Relaxed crystal structures

Sc3CuGa3 (C2/m), relaxed in r2SCAN:
{"group": "C2/m", "cell": {"a": 10.003, "b": 4.116, "c": 13.31, "beta": 109.62}, "sites": [["Sc", "4i", 0.0359, 0, 0.3832], ["Sc", "4i", 0.1008, 0, 0.9218], ["Sc", "4i", 0.2364, 0, 0.2266], ["Cu", "4i", 0.2557, 0, 0.6074], ["Ga", "4i", 0.365, 0, 0.4542], ["Ga", "4i", 0.3845, 0, 0.9244], ["Ga", "4i", 0.4733, 0, 0.7659]]}

V4Ga3 (I4/mmm), relaxed in r2SCAN:
{"group": "I4/mmm", "cell": {"a": 3.242, "c": 19.275}, "sites": [["V", "4e", 0, 0, 0.1396], ["V", "4e", 0, 0, 0.425], ["Ga", "2a", 0, 0, 0], ["Ga", "4e", 0, 0, 0.2876]]}

Y3Ag2Ga9 (Immm), relaxed in r2SCAN:
{"group": "Immm", "cell": {"a": 4.206, "b": 9.999, "c": 12.57}, "sites": [["Y", "2a", 0, 0, 0], ["Y", "4i", 0, 0, 0.3188], ["Ag", "4h", 0, 0.221, 0.5], ["Ga", "2d", 0.5, 0, 0.5], ["Ga", "8l", 0, 0.275, 0.14], ["Ga", "8l", 0, 0.3752, 0.3341]]}

Tb3CuGa3 (C2/m), relaxed in r2SCAN:
{"group": "C2/m", "cell": {"a": 10.557, "b": 4.34, "c": 14.244, "beta": 110.8}, "sites": [["Tb", "4i", 0.0464, 0, 0.3859], ["Tb", "4i", 0.1011, 0, 0.9222], ["Tb", "4i", 0.2457, 0, 0.2293], ["Cu", "4i", 0.2482, 0, 0.6066], ["Ga", "4i", 0.3661, 0, 0.4561], ["Ga", "4i", 0.3887, 0, 0.9242], ["Ga", "4i", 0.4614, 0, 0.7664]]}

Nd3CuGa3 (C2/m), relaxed in r2SCAN:
{"group": "C2/m", "cell": {"a": 10.81, "b": 4.467, "c": 14.777, "beta": 111.03}, "sites": [["Nd", "4i", 0.0238, 0, 0.269], ["Nd", "4i", 0.1789, 0, 0.5775], ["Nd", "4i", 0.3295, 0, 0.8884], ["Cu", "4i", 0.3684, 0, 0.1091], ["Ga", "4i", 0.0842, 0, 0.9551], ["Ga", "4i", 0.3156, 0, 0.2678], ["Ga", "4i", 0.4672, 0, 0.5762]]}
